Relaxed point defects in LiInSiTeSe3 (P1)

Each is one defect in a periodic cell, named by the atoms that it adds and removes. Nearby atoms may have rearranged, and its site needn't be the most stable one. Unless it was free, the lattice is the bulk crystal's, which may come from another functional.

One Se vacancy (In7Li7Se20Si7Te7, charge +2), relaxed in r2SCAN+rVV10:
48
Lattice="-3.4399 -9.1405 5.1048 -9.4989 3.0499 5.1402 -5.9051 -0.08 -10.2527" pbc="T T T"
Se -7.144 -1.253 -8.531
Se -7.398 -4.252 -6.529
Se -10.76 -1.632 -6.536
Li -9.211 -3.111 -5.119
In -12.138 0.126 -5.079
In -5.924 0.126 -4.985
Se -10.687 -4.492 -3.556
Te -13.933 -1.416 -3.623
Se -10.548 1.548 -3.608
Te -7.803 -7.55 -3.536
Te -7.644 -1.482 -3.537
Si -9.344 -5.922 -2.398
Si -9.23 0.107 -2.431
Si -15.374 0.195 -2.353
Si -3.004 0.183 -2.326
Se -10.716 -1.288 -1.387
Se -10.758 -7.306 -1.278
Se -14.134 -4.552 -1.324
Se -7.88 -4.567 -1.298
Se -7.801 1.483 -1.304
Se -4.464 -1.23 -1.223
Se -13.923 1.504 -1.205
Li -12.55 -6.098 0.025
Li -6.369 -6.121 -0.037
In -15.66 -2.947 0.047
Li -6.288 0.028 0.035
In -9.283 -2.863 0.068
Li -12.423 -0.089 0.054
In -3.424 -2.166 0.937
Se -7.761 -7.553 1.567
Te -4.708 -4.495 1.586
Se -13.915 -1.593 1.613
Se -7.686 -1.48 1.58
Te -10.981 1.492 1.803
Te -10.856 -4.459 1.851
Si -12.963 -3.416 2.403
Si -6.368 -2.961 2.709
Se -7.651 1.835 3.739
Se -4.96 -7.571 3.791
Se -7.773 -4.343 3.814
Se -14.161 -4.553 3.854
Li -9.496 -3.123 5.167
In -6.327 -5.945 5.293
In -12.639 -6.158 5.376
Se -11.077 -4.478 6.641
Te -8.126 -7.476 6.708
Si -9.667 -5.856 7.821
Li -12.863 -6.048 10.141

One Se vacancy (In7Li7Se20Si7Te7, charge -2), relaxed in r2SCAN+rVV10:
48
Lattice="-3.4399 -9.1405 5.1048 -9.4989 3.0499 5.1402 -5.9051 -0.08 -10.2527" pbc="T T T"
Se -7.318 -1.587 -8.736
Se -7.362 -4.309 -6.397
Se -10.716 -1.589 -6.421
Li -9.108 -3.04 -5.037
In -12.145 0.014 -4.961
In -5.881 0.278 -5.022
Te -7.858 -7.573 -3.637
Se -10.676 -4.46 -3.56
Se -10.492 1.508 -3.564
Te -13.88 -1.478 -3.406
Te -7.48 -1.353 -3.376
Si -9.348 -5.942 -2.453
Si -15.462 0.195 -2.365
Si -9.185 0.152 -2.269
Si -3.545 0.334 -2.13
Se -10.821 -7.38 -1.46
Se -7.874 -4.585 -1.376
Se -14.156 -4.702 -1.32
Se -10.637 -1.295 -1.266
Se -14.008 1.498 -1.172
Se -7.874 1.472 -0.988
Li -5.756 -0.314 -0.55
In -3.5 -2.539 -0.185
Li -6.163 -6.01 -0.065
Li -0.155 -0.031 -0.073
Li -12.513 -6.145 -0.009
In -15.508 -2.981 0.14
Li -12.433 -0.044 0.116
In -9.209 -2.945 0.197
Se -7.788 -7.263 1.336
Se -7.391 -1.487 1.35
Te -10.946 -4.566 1.639
Se -13.853 -1.584 1.587
Te -4.655 -4.561 1.721
Te -11.29 1.701 1.911
Si -6.227 -2.943 2.704
Si -12.506 -2.979 2.832
Se -5.149 -7.573 3.831
Se -14.035 -4.421 3.765
Se -7.786 -4.117 3.887
Se -7.682 1.758 3.882
Se -11.252 -1.589 4.026
In -6.388 -5.846 5.248
Li -9.638 -3.002 5.281
In -12.886 -6.036 5.495
Te -8.184 -7.505 6.599
Se -11.119 -4.539 6.766
Si -9.733 -5.986 7.844

One Se vacancy (In7Li7Se20Si7Te7, charge +1, atomic moments summing to 0.5 μB), relaxed in r2SCAN+rVV10:
48
Lattice="-3.4399 -9.1405 5.1048 -9.4989 3.0499 5.1402 -5.9051 -0.08 -10.2527" pbc="T T T"
Se -7.124 -1.284 -8.54
Se -10.755 -1.655 -6.564
Se -7.352 -4.309 -6.508
Li -9.163 -3.131 -5.134
In -12.151 0.12 -5.114
In -5.911 0.079 -5.003
Te -14.001 -1.444 -3.751
Te -7.772 -7.547 -3.575
Se -10.645 -4.503 -3.551
Se -10.557 1.526 -3.641
Te -7.645 -1.486 -3.514
Si -9.301 -5.948 -2.397
Si -15.367 0.147 -2.365
Si -9.252 0.103 -2.418
Si -3.013 0.172 -2.304
Se -10.722 -1.297 -1.369
Se -10.733 -7.331 -1.292
Se -7.865 -4.588 -1.276
Se -14.114 -4.544 -1.343
Se -7.858 1.498 -1.281
Se -4.474 -1.213 -1.173
Se -13.899 1.454 -1.227
Li -6.345 -6.215 -0.054
Li -12.565 -6.091 -0.005
Li -6.329 0.043 0.031
In -9.348 -2.943 0.111
Li -12.442 -0.127 0.127
In -15.507 -2.913 0.153
In -3.446 -2.155 0.993
Se -7.781 -7.583 1.577
Te -4.701 -4.527 1.572
Se -7.691 -1.521 1.558
Te -10.987 -4.506 1.73
Se -13.931 -1.501 1.692
Te -10.979 1.5 1.826
Si -6.371 -2.997 2.686
Si -12.71 -3.042 2.852
Se -7.646 1.858 3.708
Se -4.965 -7.573 3.804
Se -14.157 -4.544 3.78
Se -7.767 -4.35 3.824
Li -9.676 -3.076 4.917
In -12.726 -6.075 5.349
In -6.314 -5.93 5.308
Se -11.069 -4.454 6.596
Te -8.138 -7.451 6.691
Si -9.667 -5.812 7.799
Li -12.859 -6.053 10.135

One Se vacancy (In7Li7Se20Si7Te7, charge -1, atomic moments summing to 0.6 μB), relaxed in r2SCAN+rVV10:
48
Lattice="-3.4399 -9.1405 5.1048 -9.4989 3.0499 5.1402 -5.9051 -0.08 -10.2527" pbc="T T T"
Se -7.317 -1.495 -8.765
Se -7.423 -4.315 -6.466
Se -10.716 -1.582 -6.407
Li -9.149 -3.084 -5.028
In -12.164 0.041 -4.979
In -5.938 0.156 -4.959
Te -7.812 -7.567 -3.574
Se -10.525 1.507 -3.555
Se -10.669 -4.506 -3.521
Te -13.922 -1.472 -3.472
Te -7.548 -1.464 -3.339
Si -9.35 -5.979 -2.383
Si -15.507 0.18 -2.416
Si -9.221 0.123 -2.295
Si -3.222 0.145 -2.09
Se -10.813 -7.407 -1.361
Se -14.134 -4.674 -1.313
Se -10.67 -1.303 -1.262
Se -7.898 -4.663 -1.228
Se -14.051 1.487 -1.221
Se -7.861 1.488 -1.107
Li -5.958 -0.204 -0.458
In -3.359 -2.461 -0.199
Li -12.528 -6.132 0.038
Li -6.3 -6.153 0.123
In -15.544 -2.953 0.11
Li -12.474 -0.05 0.07
In -9.252 -2.933 0.227
Se -7.48 -1.429 1.409
Te -4.683 -4.421 1.541
Se -7.872 -7.508 1.623
Se -13.927 -1.518 1.577
Te -11.004 -4.508 1.695
Te -11.099 1.627 1.796
Si -6.24 -2.877 2.689
Si -12.587 -2.904 2.824
Se -5.009 -7.527 3.763
Se -14.07 -4.359 3.811
Se -7.738 -4.171 3.821
Se -7.655 1.786 3.822
Se -11.275 -1.506 3.978
Li -3.46 -9.109 5.042
In -6.348 -5.874 5.237
Li -9.611 -2.996 5.153
In -12.778 -5.98 5.404
Te -8.135 -7.52 6.588
Se -11.037 -4.508 6.7
Si -9.679 -5.958 7.817

One Te vacancy (In7Li7Se21Si7Te6, charge +2), loosely relaxed in r2SCAN+rVV10:
48
Lattice="-3.4399 -9.1405 5.1048 -9.4989 3.0499 5.1402 -5.9051 -0.08 -10.2527" pbc="T T T"
Se -7.46 -1.455 -8.705
Se -7.409 -4.339 -6.435
Se -10.76 -1.676 -6.296
Li -9.176 -3.158 -4.97
In -12.095 0.058 -4.899
In -5.843 0.097 -4.88
Se -10.929 -4.401 -3.486
Te -14.032 -1.448 -3.462
Te -7.673 -1.417 -3.475
Se -10.584 1.602 -3.48
Si -15.596 0.236 -2.385
Si -9.208 0.199 -2.331
Si -2.977 0.215 -2.33
Si -9.824 -5.58 -1.993
Se -10.669 -7.558 -1.562
Se -4.429 -1.263 -1.374
Se -14.05 1.583 -1.368
Se -7.96 -4.636 -1.308
Se -10.653 -1.224 -1.275
Se -14.099 -4.93 -1.243
Se -7.77 1.573 -1.245
In -14.747 -2.567 -0.671
Li -6.244 -0.072 -0.06
Li -12.458 -6.387 0.017
Li -6.294 -6.153 0.027
Li -12.404 0.148 0.017
In -3.099 -2.94 0.109
In -9.257 -2.799 0.239
Te -11 -4.501 1.539
Se -13.871 -1.425 1.451
Se -7.769 -7.484 1.617
Te -4.78 -4.511 1.644
Se -7.606 -1.417 1.633
Te -10.893 1.69 1.682
Si -12.57 -2.89 2.662
Si -6.321 -2.905 2.799
Se -14.057 -4.276 3.699
Se -7.826 -4.28 3.824
Se -11.141 -1.544 3.821
Se -5.002 -7.532 3.915
Se -7.707 1.699 3.905
Li -9.599 2.896 5.042
In -12.667 -5.883 5.235
Li -9.644 -3.109 5.174
In -6.558 -5.98 5.323
Te -8.185 -7.654 6.762
Se -11.044 -4.515 6.774
Si -9.761 -6.044 7.857

One Te vacancy (In7Li7Se21Si7Te6, charge -2), relaxed in r2SCAN+rVV10:
48
Lattice="-3.4399 -9.1405 5.1048 -9.4989 3.0499 5.1402 -5.9051 -0.08 -10.2527" pbc="T T T"
Se -7.255 -1.423 -8.743
Se -10.895 -1.534 -6.426
Se -7.291 -4.205 -6.231
Li -9.335 -3.175 -5.143
In -12.304 0.147 -4.96
In -5.997 0.142 -4.935
Li -9 -8.615 -4.508
Se -10.757 -4.624 -3.539
Te -7.692 -1.518 -3.48
Se -10.599 1.54 -3.538
Te -13.947 -1.425 -3.412
Si -9.417 -6.42 -2.73
Si -9.236 0.119 -2.39
Si -2.915 0.169 -2.352
Si -15.518 0.217 -2.298
Se -7.918 -4.927 -1.583
Se -14.123 -4.534 -1.352
Se -14.015 1.708 -1.37
Se -10.635 -1.279 -1.27
Se -4.364 -1.275 -1.336
Se -7.792 1.517 -1.309
Se -10.912 -7.377 -1.141
In -9.22 -3.197 -0.124
Li -6.245 -0.073 -0.104
Li -12.541 0.021 -0.08
Li -12.684 -6.059 0.006
Li -6.297 -6.091 -0.024
In -2.948 -2.883 0.162
In -15.88 -3.359 0.632
Se -7.672 -1.6 1.343
Se -13.859 -1.484 1.455
Se -7.717 -7.56 1.585
Te -11.016 -4.493 1.559
Te -4.702 -4.475 1.644
Te -10.9 1.637 1.564
Si -6.349 -2.879 2.681
Si -12.518 -2.784 2.657
Se -7.82 -4.271 3.736
Se -13.964 -4.228 3.747
Se -11.049 -1.514 3.871
Se -4.971 -7.624 3.96
Se -7.732 2.098 4.051
In -12.605 -5.902 5.223
Li -9.518 -3.024 5.204
In -6.478 -5.908 5.281
Te -8.27 -7.527 6.67
Se -11.023 -4.443 6.68
Si -9.655 -5.83 7.911

One Te vacancy (In7Li7Se21Si7Te6, charge -1, atomic moments summing to 0.6 μB), relaxed in r2SCAN+rVV10:
48
Lattice="-3.4399 -9.1405 5.1048 -9.4989 3.0499 5.1402 -5.9051 -0.08 -10.2527" pbc="T T T"
Se -7.299 -1.564 -8.693
Se -10.904 -1.504 -6.447
Se -7.388 -4.29 -6.283
Li -9.292 -3.03 -5.195
In -5.869 0.133 -5.014
In -12.293 0.138 -4.921
Li -9.207 -8.89 -4.588
Se -10.493 1.569 -3.66
Se -10.656 -4.515 -3.581
Te -7.633 -1.446 -3.564
Te -13.922 -1.53 -3.425
Si -9.124 -6.087 -2.764
Si -9.18 0.164 -2.434
Si -15.493 0.088 -2.301
Si -2.938 0.153 -2.317
Se -10.597 -7.417 -1.49
Se -7.787 -4.68 -1.464
Se -10.617 -1.245 -1.363
Se -13.971 1.553 -1.376
Se -4.402 -1.25 -1.271
Se -7.763 1.535 -1.284
Se -14.337 -4.512 -1.112
Li -12.573 -6.175 -0.302
Li -6.264 -6.101 0.003
In -9.26 -3.059 -0.03
Li -12.502 -0.063 -0.044
In -3.004 -2.956 0.134
Li -6.204 0.011 0.058
In -15.993 -3.155 0.673
Te -11.07 -4.53 1.471
Se -13.931 -1.495 1.51
Se -7.715 -1.518 1.45
Se -7.699 -7.558 1.584
Te -10.931 1.595 1.622
Te -4.756 -4.481 1.669
Si -12.59 -2.883 2.647
Si -6.379 -2.862 2.71
Se -14.036 -4.315 3.729
Se -7.822 -4.286 3.769
Se -11.118 -1.595 3.834
Se -4.982 -7.63 3.993
Se -7.806 2.001 4.04
In -12.653 -5.947 5.241
Li -9.572 -3.073 5.192
In -6.43 -5.87 5.315
Se -11.105 -4.441 6.705
Te -8.206 -7.407 6.831
Si -9.777 -5.804 7.989

One Li vacancy (In7Li6Se21Si7Te7, charge -1), loosely relaxed in r2SCAN+rVV10:
48
Lattice="-3.4399 -9.1405 5.1048 -9.4989 3.0499 5.1402 -5.9051 -0.08 -10.2527" pbc="T T T"
Se -7.171 -1.483 -8.817
Se -7.414 -4.307 -6.44
Se -10.804 -1.556 -6.403
Li -9.256 -3.123 -5.118
In -12.25 0.146 -5.012
In -5.922 0.123 -4.983
Te -7.976 -7.566 -3.714
Se -10.576 1.561 -3.557
Se -10.728 -4.507 -3.536
Te -13.89 -1.483 -3.49
Te -7.686 -1.454 -3.525
Si -9.341 -5.951 -2.421
Si -15.483 0.14 -2.398
Si -9.235 0.15 -2.383
Si -2.982 0.168 -2.324
Se -10.767 -7.351 -1.303
Se -14.119 -4.569 -1.303
Se -7.869 -4.609 -1.301
Se -10.664 -1.263 -1.297
Se -4.443 -1.286 -1.318
Se -14.024 1.497 -1.269
Se -7.791 1.51 -1.262
Li -12.594 -6.13 -0.007
Li -6.321 -6.137 0.017
Li -12.497 -0.046 0.027
Li -6.209 -0.02 0.02
In -9.274 -2.936 0.142
In -15.586 -2.98 0.175
In -2.997 -2.855 0.198
Se -7.763 -7.554 1.586
Te -11.036 -4.493 1.608
Te -4.76 -4.475 1.628
Se -13.946 -1.491 1.574
Se -7.67 -1.45 1.571
Te -10.949 1.608 1.633
Si -12.596 -2.894 2.756
Si -6.323 -2.869 2.75
Se -14.04 -4.325 3.796
Se -7.756 -4.287 3.811
Se -11.155 -1.536 3.87
Se -4.96 -7.736 3.966
Se -7.72 2.006 3.974
Li -9.545 -3.038 5.147
In -6.35 -5.972 5.249
In -12.638 -5.956 5.294
Te -8.148 -7.485 6.748
Se -11.007 -4.469 6.672
Si -9.691 -5.888 7.901

One Si vacancy (In7Li7Se21Si6Te7, charge -4), loosely relaxed in r2SCAN+rVV10:
48
Lattice="-3.4399 -9.1405 5.1048 -9.4989 3.0499 5.1402 -5.9051 -0.08 -10.2527" pbc="T T T"
Se -7.333 -1.37 -8.569
Se -7.444 -4.353 -6.616
Se -10.771 -1.636 -6.392
Li -9.134 -3.159 -5.117
In -12.158 0.064 -4.959
In -5.896 0.053 -4.979
Te -7.851 -7.542 -3.728
Se -10.478 1.517 -3.629
Se -10.669 -4.555 -3.546
Te -13.932 -1.458 -3.48
Te -7.586 -1.542 -3.441
Si -9.303 -6.019 -2.407
Si -9.19 0.099 -2.368
Si -15.477 0.197 -2.367
Si -2.994 0.153 -2.365
Se -10.758 -7.391 -1.295
Se -7.847 -4.673 -1.332
Se -10.588 -1.279 -1.26
Se -13.938 1.509 -1.305
Se -14.19 -4.61 -1.171
Se -7.834 1.518 -1.223
Se -4.363 -1.139 -1.122
Li -6.248 -6.271 -0.107
Li -12.402 -6.005 0.132
In -2.826 -2.947 0.126
Li -6.264 0.031 0.056
Li -12.558 -0.237 0.217
In -9.378 -3.2 0.252
In -15.452 -2.723 0.271
Te -4.797 -4.452 1.505
Se -7.648 -1.529 1.482
Se -7.778 -7.559 1.564
Te -11.328 -4.186 1.729
Se -14.32 -1.089 1.69
Te -10.923 1.559 1.746
Si -6.315 -2.894 2.691
Se -14.14 -4.412 3.672
Se -4.972 -7.572 3.798
Se -7.784 -4.243 3.828
Se -11.056 -1.389 3.829
Se -7.646 1.779 3.799
Li -9.718 -2.938 5.082
Li -9.536 2.972 5.069
In -12.888 -5.901 5.15
In -6.381 -5.913 5.244
Se -11.045 -4.551 6.629
Te -8.121 -7.473 6.758
Si -9.692 -5.842 7.883

One Si vacancy (In7Li7Se21Si6Te7, charge -3, atomic moments summing to 0.6 μB), loosely relaxed in r2SCAN+rVV10:
48
Lattice="-3.4399 -9.1405 5.1048 -9.4989 3.0499 5.1402 -5.9051 -0.08 -10.2527" pbc="T T T"
Se -7.36 -1.556 -8.804
Se -7.49 -4.389 -6.619
Se -10.683 -1.636 -6.402
Li -9.12 -3.174 -5.075
In -12.162 0.026 -4.998
In -5.968 0.03 -4.943
Te -7.885 -7.503 -3.587
Se -10.538 1.467 -3.571
Se -10.699 -4.533 -3.523
Te -13.934 -1.511 -3.525
Se -4.855 -4.129 -3.417
Te -7.6 -1.578 -3.365
Si -15.529 0.121 -2.441
Si -2.963 0.161 -2.399
Si -9.389 -5.982 -2.311
Si -9.227 0.06 -2.322
Se -14.066 1.506 -1.365
Se -7.82 1.511 -1.277
Se -10.842 -7.329 -1.155
Se -7.963 -4.632 -1.197
Se -10.646 -1.282 -1.168
Se -4.346 -1.164 -1.199
Se -14.21 -4.575 -1.116
Li -6.268 -6.259 -0.172
In -2.891 -3.113 -0.129
Li -6.201 0.067 -0.002
Li -12.669 -0.146 0.179
Li -12.528 -5.93 0.285
In -15.534 -2.702 0.308
In -9.386 -3.057 0.408
Te -4.764 -4.517 1.427
Se -7.756 -7.583 1.51
Se -7.53 -1.464 1.492
Te -10.925 1.571 1.666
Te -11.322 -4.092 2.017
Si -6.203 -2.881 2.65
Se -10.885 -1.478 3.571
Se -13.973 -4.303 3.709
Se -7.682 -4.253 3.745
Se -4.942 -7.58 3.784
Se -7.635 1.805 3.815
Li -9.643 -3.038 5.009
Li -9.489 3.022 5.108
In -12.807 -5.915 5.167
In -6.344 -5.919 5.231
Se -11.015 -4.529 6.635
Te -8.099 -7.438 6.747
Si -9.667 -5.833 7.903

One In vacancy (In6Li7Se21Si7Te7, charge -3), loosely relaxed in r2SCAN+rVV10:
48
Lattice="-3.4399 -9.1405 5.1048 -9.4989 3.0499 5.1402 -5.9051 -0.08 -10.2527" pbc="T T T"
Se -7.295 -1.46 -8.732
Se -10.799 -1.601 -6.378
Se -7.171 -4.261 -6.169
Li -9.231 -3.274 -5.194
In -5.966 0.122 -5.038
In -12.263 0.065 -4.932
Te -7.747 -7.186 -3.867
Te -7.724 -1.48 -3.563
Se -10.554 1.546 -3.593
Se -10.806 -4.47 -3.491
Te -13.931 -1.486 -3.384
Si -9.339 -5.993 -2.515
Si -9.241 0.129 -2.387
Si -2.996 0.169 -2.39
Si -15.537 0.164 -2.281
Se -13.993 1.643 -1.381
Se -10.795 -7.306 -1.294
Se -7.929 -4.586 -1.328
Se -4.422 -1.279 -1.342
Se -7.797 1.491 -1.263
Se -10.674 -1.221 -1.238
Se -14.442 -4.644 -0.97
Li -6.349 -6.124 -0.09
Li -12.612 -6.017 -0.048
Li -12.661 -0.054 0.049
Li -6.22 -0.041 -0.016
Li -18.656 -6.11 0.111
In -9.317 -2.986 0.147
In -2.973 -2.89 0.147
Se -13.954 -1.636 1.441
Se -7.787 -7.547 1.547
Se -7.655 -1.484 1.535
Te -4.762 -4.477 1.59
Te -10.972 1.622 1.568
Te -11.009 -4.51 1.69
Si -6.316 -2.877 2.741
Si -12.609 -2.796 2.689
Se -13.995 -4.289 3.805
Se -7.76 -4.285 3.811
Se -7.728 1.71 3.759
Se -4.985 -7.646 3.863
Se -11.092 -1.567 3.929
Li -9.534 -3.065 5.248
In -12.614 -5.911 5.271
In -6.373 -5.941 5.311
Te -8.161 -7.525 6.693
Se -10.991 -4.528 6.728
Si -9.642 -5.919 7.993

One In vacancy (In6Li7Se21Si7Te7, charge -2, atomic moments summing to 0.6 μB), loosely relaxed in r2SCAN+rVV10:
48
Lattice="-3.4399 -9.1405 5.1048 -9.4989 3.0499 5.1402 -5.9051 -0.08 -10.2527" pbc="T T T"
Se -7.324 -1.508 -8.705
Se -10.836 -1.552 -6.43
Se -7.171 -4.273 -6.119
Li -9.194 -3.131 -5.327
Li -15.331 2.948 -5.062
In -5.926 0.126 -5.026
In -12.264 0.07 -4.912
Te -7.617 -7.538 -3.685
Se -10.598 -4.504 -3.639
Te -7.715 -1.448 -3.603
Se -10.533 1.568 -3.616
Te -13.943 -1.502 -3.385
Si -9.202 -5.963 -2.534
Si -9.215 0.152 -2.399
Si -3.014 0.163 -2.375
Si -15.546 0.125 -2.266
Se -10.679 -7.283 -1.376
Se -7.802 -4.568 -1.376
Se -13.994 1.617 -1.389
Se -10.658 -1.222 -1.29
Se -4.447 -1.245 -1.288
Se -7.774 1.503 -1.248
Se -14.726 -4.575 -0.75
Li -12.673 -5.995 -0.149
Li -6.281 -6.129 -0.046
Li -12.654 -0.095 0.04
In -9.305 -3.001 0.073
In -2.996 -2.924 0.126
Li -6.173 0.044 0.108
Se -13.986 -1.662 1.442
Se -7.675 -1.506 1.495
Se -7.778 -7.533 1.556
Te -11.013 -4.522 1.6
Te -4.75 -4.484 1.632
Te -10.997 1.612 1.584
Si -6.338 -2.875 2.724
Si -12.601 -2.818 2.66
Se -13.969 -4.305 3.799
Se -7.778 -4.271 3.823
Se -7.792 1.667 3.757
Se -5.01 -7.637 3.874
Se -11.092 -1.568 3.883
Li -9.571 -3.059 5.243
In -12.634 -5.941 5.276
In -6.374 -5.907 5.301
Se -11.075 -4.483 6.748
Te -8.122 -7.376 6.872
Si -9.793 -5.865 8.057

One interstitial Se atom (In7Li7Se22Si7Te7, charge -2), loosely relaxed in r2SCAN+rVV10:
50
Lattice="-3.4399 -9.1405 5.1048 -9.4989 3.0499 5.1402 -5.9051 -0.08 -10.2527" pbc="T T T"
Se -7.166 -1.568 -8.77
Se -10.821 -1.562 -6.61
Se -7.258 -4.316 -6.478
Li -9.353 -3.26 -5.395
In -12.122 0.138 -5.149
In -5.931 0.076 -4.982
Se -10.761 -4.667 -3.712
Te -7.824 -7.634 -3.611
Te -13.773 -1.469 -3.585
Te -7.737 -1.542 -3.597
Se -10.507 1.573 -3.622
Si -9.521 -6.15 -2.476
Si -2.844 0.145 -2.465
Si -15.316 0.121 -2.417
Si -9.216 0.12 -2.418
Se -10.925 -7.665 -1.477
Se -14.032 -4.54 -1.355
Se -10.65 -1.273 -1.316
Se -7.743 1.429 -1.263
Se -13.919 1.484 -1.251
Se -8.334 -4.844 -1.152
Se -4.281 -1.04 -1.207
Li -12.504 -6.188 -0.108
Li -6.194 -5.641 0.065
In -15.533 -3 0.147
Li -12.453 -0.094 0.09
Se -6.579 -2.647 0.152
In -3.16 -2.894 0.296
In -9.219 -2.614 0.437
Li -6.841 -0.117 0.617
Se -7.617 -7.608 1.401
Te -11.148 -4.38 1.548
Se -14.066 -1.448 1.618
Te -10.795 1.555 1.602
Te -4.438 -4.57 2.05
Si -6.485 -2.746 2.47
Se -8.314 -1.17 2.552
Si -12.738 -2.9 2.78
Se -7.776 -4.362 3.547
Se -4.827 -7.605 3.69
Se -7.557 2.036 3.776
Se -14.16 -4.302 3.874
Se -11.365 -1.497 3.882
Li -9.362 -2.788 4.747
In -6.404 -5.992 4.997
In -12.58 -5.917 5.201
Te -8.194 -7.469 6.542
Se -10.89 -4.361 6.479
Si -9.582 -5.76 7.721
Li -12.908 -6.106 10.172

One interstitial Se atom (In7Li7Se22Si7Te7, charge -1, atomic moments summing to 0.6 μB), loosely relaxed in r2SCAN+rVV10:
50
Lattice="-3.4399 -9.1405 5.1048 -9.4989 3.0499 5.1402 -5.9051 -0.08 -10.2527" pbc="T T T"
Se -7.23 -1.508 -8.735
Se -10.874 -1.576 -6.556
Se -7.296 -4.27 -6.444
Li -9.328 -3.182 -5.296
In -12.114 0.14 -5.033
In -5.942 0.13 -5.029
Te -7.849 -7.6 -3.677
Se -10.761 -4.56 -3.671
Te -7.697 -1.495 -3.601
Te -13.852 -1.449 -3.569
Se -10.495 1.595 -3.615
Si -9.478 -6.073 -2.533
Si -9.19 0.149 -2.424
Si -15.361 0.173 -2.406
Si -2.984 0.183 -2.423
Se -10.887 -7.553 -1.499
Se -14.076 -4.546 -1.376
Se -10.615 -1.269 -1.357
Se -8.144 -4.787 -1.304
Se -13.934 1.524 -1.267
Se -7.725 1.464 -1.277
Se -4.344 -1.171 -1.219
Li -12.517 -6.147 -0.137
Li -12.436 -0.086 0.025
Li -6.195 -5.93 0.074
In -15.515 -2.969 0.14
In -2.994 -2.976 0.21
Li -6.459 -0.261 0.228
In -9.137 -2.752 0.263
Se -6.317 -3.101 0.577
Se -7.739 -7.534 1.476
Te -11.059 -4.427 1.477
Se -13.978 -1.455 1.58
Te -10.909 1.628 1.613
Te -4.213 -4.807 1.865
Se -8.305 -0.888 2.105
Si -12.63 -2.92 2.705
Si -6.781 -2.458 2.695
Se -14.085 -4.343 3.738
Se -7.88 -4.194 3.711
Se -4.991 -7.568 3.777
Se -11.181 -1.54 3.764
Se -7.589 1.964 3.87
Li -9.533 3.044 5.037
In -6.458 -5.87 5.104
Li -9.622 -2.996 5.13
In -12.62 -5.95 5.191
Te -8.23 -7.436 6.551
Se -11.08 -4.42 6.677
Si -9.654 -5.813 7.796

One interstitial Se atom (In7Li7Se22Si7Te7, charge -3, atomic moments summing to 0.6 μB), loosely relaxed in r2SCAN+rVV10:
50
Lattice="-3.4399 -9.1405 5.1048 -9.4989 3.0499 5.1402 -5.9051 -0.08 -10.2527" pbc="T T T"
Se -7.205 -1.623 -8.786
Se -10.611 -1.62 -6.608
Se -7.263 -4.317 -6.439
In -12.288 -0.014 -5.401
Li -9.303 -3.303 -5.289
In -5.951 0.066 -4.98
Se -10.609 1.451 -3.752
Se -10.789 -4.68 -3.69
Te -7.847 -7.616 -3.604
Te -13.781 -1.504 -3.515
Te -7.712 -1.539 -3.55
Si -9.307 0.105 -2.464
Si -2.842 0.151 -2.51
Si -9.495 -6.107 -2.441
Si -15.334 0.1 -2.418
Se -10.912 -7.615 -1.445
Se -14.014 -4.522 -1.382
Se -10.664 -1.311 -1.328
Se -4.268 -1.025 -1.255
Se -7.814 1.415 -1.305
Se -13.946 1.501 -1.276
Se -8.283 -4.765 -1.184
Li -12.583 -6.217 -0.08
Li -12.448 -0.098 0.013
Li -0.024 -0.017 -0.002
In -15.52 -3.018 0.141
Li -6.25 -5.596 0.169
Se -6.432 -2.652 0.216
In -3.276 -2.944 0.305
In -9.189 -2.638 0.547
Li -6.843 -0.135 0.565
Se -7.61 -7.592 1.358
Te -10.784 1.581 1.534
Te -11.238 -4.468 1.599
Se -14.051 -1.442 1.573
Te -4.39 -4.709 2.112
Si -6.321 -2.786 2.528
Se -8.053 -1.07 2.725
Si -12.743 -2.89 2.77
Se -7.742 -4.332 3.575
Se -4.843 -7.644 3.726
Se -11.372 -1.442 3.827
Se -7.579 2.22 3.825
Se -14.202 -4.212 3.912
Li -9.34 -2.703 4.717
In -6.423 -6.014 5.007
In -12.585 -5.87 5.133
Se -10.864 -4.314 6.389
Te -8.242 -7.464 6.541
Si -9.6 -5.702 7.689

One interstitial Te atom (In7Li7Se21Si7Te8, charge -2), loosely relaxed in r2SCAN+rVV10:
50
Lattice="-3.4399 -9.1405 5.1048 -9.4989 3.0499 5.1402 -5.9051 -0.08 -10.2527" pbc="T T T"
Se -7.274 -1.471 -8.671
Se -7.419 -4.327 -6.41
Se -10.662 -1.545 -6.308
Li -9.217 -3.165 -4.955
In -12.214 0.081 -4.926
In -5.935 0.144 -4.93
Se -10.52 1.56 -3.578
Te -7.938 -7.446 -3.476
Te -13.986 -1.536 -3.504
Se -10.835 -4.512 -3.399
Te -7.617 -1.474 -3.4
Te -5.071 -3.98 -2.616
Si -9.193 0.166 -2.351
Si -2.918 0.339 -2.382
Si -15.478 0.127 -2.341
Si -9.528 -5.979 -2.23
Se -7.748 1.539 -1.272
Se -14.019 1.464 -1.207
Se -10.963 -7.351 -1.116
Se -8.151 -4.586 -1.112
Se -10.585 -1.102 -1.109
Se -4.278 -0.931 -1.1
Se -14.624 -4.862 -1.048
Li -6.23 -5.927 -0.131
Li -18.768 -6.174 -0.003
Li -6.309 -0.015 0.022
In -2.949 -2.859 0.076
Li -12.496 -5.632 0.276
Se -12.786 -2.826 0.292
Li -12.824 -0.209 0.349
In -9.457 -2.941 0.449
In -15.5 -2.658 0.48
Se -7.721 -7.432 1.507
Te -4.628 -4.449 1.629
Se -7.538 -1.506 1.591
Te -11.062 1.68 1.551
Te -10.657 -4.625 2.276
Si -12.654 -2.773 2.605
Si -6.151 -2.842 2.793
Se -14.062 -4.28 3.688
Se -7.883 1.555 3.745
Se -4.869 -7.488 3.842
Se -11.097 -1.48 3.765
Se -7.572 -4.223 3.897
Li -9.695 -3.226 4.965
In -12.734 -5.95 5.135
In -6.377 -5.985 5.371
Te -8.249 -7.522 6.709
Se -11.166 -4.547 6.658
Si -9.931 -6.05 7.864
